Relaxed surfaces of GeRu3 (P63/mmc)

Miller indices refer to the conventional cell with roughly a = 5.4 Å, c = 4.3 Å. A slab's termination, or an adsorbate's site, needn't be the most stable one. Unless it was free, the lattice is the bulk crystal's, which may come from another functional.

A (10-10) slab (6 Ge and 18 Ru atoms, net moment 15.3 μB), relaxed in r2SCAN with the first 8 atoms held:
24
Lattice="4.3221 0 0 0 5.4386 0 0 0 27.0125" pbc="T T F"
Ge 1.081 0 11.936
Ru 1.081 2.719 11.92
Ru 3.242 1.346 12.713
Ru 3.242 4.093 12.713
Ru 1.081 1.346 14.299
Ru 1.081 4.093 14.299
Ge 3.242 0 15.076
Ru 3.242 2.719 15.093
Ge 1.081 2.719 7.285
Ru 1.081 0 7.355
Ru 3.242 1.394 8.013
Ru 3.242 4.045 8.013
Ru 1.081 1.38 9.598
Ru 1.081 4.058 9.598
Ru 3.242 0 10.333
Ge 3.242 2.719 10.431
Ge 1.081 2.719 16.582
Ru 1.081 0 16.679
Ru 3.242 1.38 17.415
Ru 3.242 4.058 17.415
Ru 1.081 1.394 18.999
Ru 1.081 4.045 18.999
Ru 3.242 0 19.658
Ge 3.242 2.719 19.728

A (0001) slab (6 Ge and 18 Ru atoms, net moment 12.9 μB), relaxed in r2SCAN with the first 8 atoms held:
24
Lattice="5.4386 0 0 -2.7193 4.71 0 0 0 25.2253" pbc="T T F"
Ru 1.374 0.793 11.532
Ru 4.065 0.793 11.532
Ge 0 3.14 11.532
Ru 2.719 3.124 11.532
Ru 0 1.586 13.693
Ge 2.719 1.57 13.693
Ru -1.346 3.917 13.693
Ru 1.346 3.917 13.693
Ge 0 3.14 7.135
Ru 1.348 0.778 7.293
Ru 4.09 0.778 7.293
Ru 2.719 3.153 7.293
Ru 0 1.6 9.375
Ge 2.719 1.57 9.393
Ru -1.334 3.91 9.375
Ru 1.334 3.91 9.375
Ge 0 3.14 15.833
Ru 1.385 0.8 15.85
Ru 4.053 0.8 15.85
Ru 2.719 3.11 15.85
Ru 0 1.557 17.933
Ru -1.371 3.932 17.933
Ru 1.371 3.932 17.933
Ge 2.719 1.57 18.09

A (11-20) slab (8 Ge and 24 Ru atoms, net moment 21.5 μB), relaxed in r2SCAN with the first 12 atoms held:
32
Lattice="4.3221 0 0 0 9.42 0 0 0 25.3255" pbc="T T F"
Ru 3.242 1.586 11.303
Ge 1.081 3.14 11.303
Ge 3.242 6.28 11.303
Ru 1.081 7.834 11.303
Ru 3.242 3.917 12.649
Ru 1.081 5.503 12.649
Ru 1.081 0.793 12.677
Ru 3.242 8.627 12.677
Ge 3.242 1.57 14.022
Ru 1.081 3.124 14.022
Ru 3.242 6.296 14.022
Ge 1.081 7.85 14.022
Ru 3.242 3.961 7.388
Ru 1.081 5.459 7.388
Ru 1.081 3.123 8.614
Ru 3.242 6.297 8.614
Ge 3.242 1.596 8.693
Ge 1.081 7.824 8.693
Ru 1.081 0.797 9.859
Ru 3.242 8.623 9.859
Ru 3.242 3.962 9.999
Ru 1.081 5.458 9.999
Ru 1.081 0.748 15.326
Ru 3.242 8.672 15.326
Ru 3.242 3.913 15.466
Ru 1.081 5.507 15.466
Ge 1.081 3.114 16.633
Ge 3.242 6.306 16.633
Ru 3.242 1.587 16.712
Ru 1.081 7.833 16.712
Ru 1.081 0.749 17.937
Ru 3.242 8.671 17.937

A (21-30) slab (12 Ge and 36 Ru atoms, net moment 32.8 μB), relaxed in r2SCAN with the first 24 atoms held:
48
Lattice="4.3221 0 0 0 14.3892 0 0 0 26.3188" pbc="T T F"
Ru 1.081 3.581 10.789
Ru 1.081 10.797 10.77
Ge 3.242 2.056 11.083
Ru 3.242 9.24 11.07
Ru 1.081 6.177 11.688
Ge 1.081 13.361 11.676
Ru 3.242 4.62 11.988
Ru 3.242 11.836 11.97
Ru 1.081 1.547 12.551
Ru 1.081 8.72 12.569
Ge 3.242 7.195 12.863
Ru 3.242 14.379 12.85
Ge 1.081 4.111 13.456
Ru 1.081 11.316 13.468
Ru 3.242 2.586 13.75
Ru 3.242 9.759 13.768
Ru 1.081 6.686 14.331
Ru 1.081 13.859 14.349
Ru 3.242 5.128 14.631
Ge 3.242 12.334 14.643
Ru 1.081 2.066 15.249
Ge 1.081 9.25 15.236
Ru 3.242 0.509 15.548
Ru 3.242 7.725 15.53
Ru 1.081 0.502 7.391
Ru 3.242 13.438 7.688
Ge 1.081 3.119 8.197
Ru 3.242 1.585 8.407
Ru 1.081 5.645 9.131
Ru 1.081 12.847 9.062
Ru 3.242 4.102 9.292
Ge 3.242 11.36 9.435
Ru 1.081 1.041 9.931
Ge 1.081 8.215 9.99
Ru 3.242 6.726 10.223
Ru 3.242 13.951 10.235
Ru 1.081 4.58 16.096
Ru 1.081 11.744 16.084
Ge 3.242 3.091 16.329
Ru 3.242 10.265 16.388
Ge 1.081 14.335 16.884
Ru 1.081 7.203 17.027
Ru 3.242 5.661 17.188
Ru 3.242 12.848 17.257
Ru 1.081 9.72 17.912
Ge 3.242 8.187 18.121
Ru 1.081 12.257 18.631
Ru 3.242 10.803 18.928
